Relaxed surfaces of Ta2AlC (P63/mmc)

Miller indices refer to the conventional cell with roughly a = 3.1 Å, c = 13.9 Å. A slab's termination, or an adsorbate's site, needn't be the most stable one. Unless it was free, the lattice is the bulk crystal's, which may come from another functional.

A (11-20) slab (10 Al, 10 C and 20 Ta atoms), relaxed in r2SCAN:
40
Lattice="5.3255 0 0 0 13.9324 0 0 0 21.0494" pbc="T T F"
C 2.663 0 7.446
C 2.663 6.966 7.446
Ta 0.934 1.123 7.487
Ta 0.934 5.843 7.487
Ta 4.391 8.09 7.487
Ta 4.391 12.809 7.487
Al 4.642 3.483 7.646
Al 0.683 10.449 7.646
Ta 3.566 1.246 8.945
Al 1.819 3.483 8.92
Ta 3.566 5.72 8.945
Ta 1.759 8.212 8.945
Al 3.506 10.449 8.92
Ta 1.759 12.687 8.945
C 0 0 8.996
C 0 6.966 8.996
C 2.663 0 10.525
Ta 0.896 1.234 10.525
Al 4.393 3.483 10.525
Ta 0.896 5.732 10.525
C 2.663 6.966 10.525
Ta 4.43 8.2 10.525
Al 0.932 10.449 10.525
Ta 4.43 12.699 10.525
C 0 0 12.054
Ta 3.566 1.246 12.104
Al 1.819 3.483 12.129
Ta 3.566 5.72 12.104
C 0 6.966 12.054
Ta 1.759 8.212 12.104
Al 3.506 10.449 12.129
Ta 1.759 12.687 12.104
Al 4.642 3.483 13.403
Al 0.683 10.449 13.403
C 2.663 0 13.604
Ta 0.934 1.123 13.563
Ta 0.934 5.843 13.563
C 2.663 6.966 13.604
Ta 4.391 8.09 13.563
Ta 4.391 12.809 13.563

A (11-20) slab with H added as an adsorbate (10 Al, 10 C, 1 H and 20 Ta atoms), relaxed in r2SCAN with the first 24 atoms held:
41
Lattice="5.3255 0 0 0 13.9324 0 0 0 21.0494" pbc="T T F"
C 2.663 0 6.196
Ta 0.934 1.123 6.237
Ta 0.934 5.843 6.237
C 2.663 6.966 6.196
Ta 4.391 8.09 6.237
Ta 4.391 12.809 6.237
Al 4.642 3.483 6.396
Al 0.683 10.449 6.396
C 0 0 7.746
Ta 3.566 1.246 7.695
Al 1.819 3.483 7.67
Ta 3.566 5.72 7.695
C 0 6.966 7.746
Ta 1.759 8.212 7.695
Al 3.506 10.449 7.67
Ta 1.759 12.687 7.695
C 2.663 0 9.275
Ta 0.896 1.234 9.275
Al 4.393 3.483 9.275
Ta 0.896 5.732 9.275
C 2.663 6.966 9.275
Ta 4.43 8.2 9.275
Al 0.932 10.449 9.275
Ta 4.43 12.699 9.275
C 0 0 10.805
Ta 3.558 5.716 10.84
C 0.001 6.966 10.831
Ta 1.769 8.217 10.84
Ta 3.568 1.239 10.852
Al 1.842 3.474 10.892
Al 3.485 10.459 10.892
Ta 1.758 12.693 10.852
Al 4.631 3.48 12.134
Al 0.697 10.452 12.135
Ta 0.929 1.115 12.325
Ta 0.955 5.8 12.292
C 2.664 6.967 12.338
Ta 4.373 8.133 12.291
Ta 4.397 12.817 12.325
C 2.663 0 12.353
H 5.321 6.963 13.515
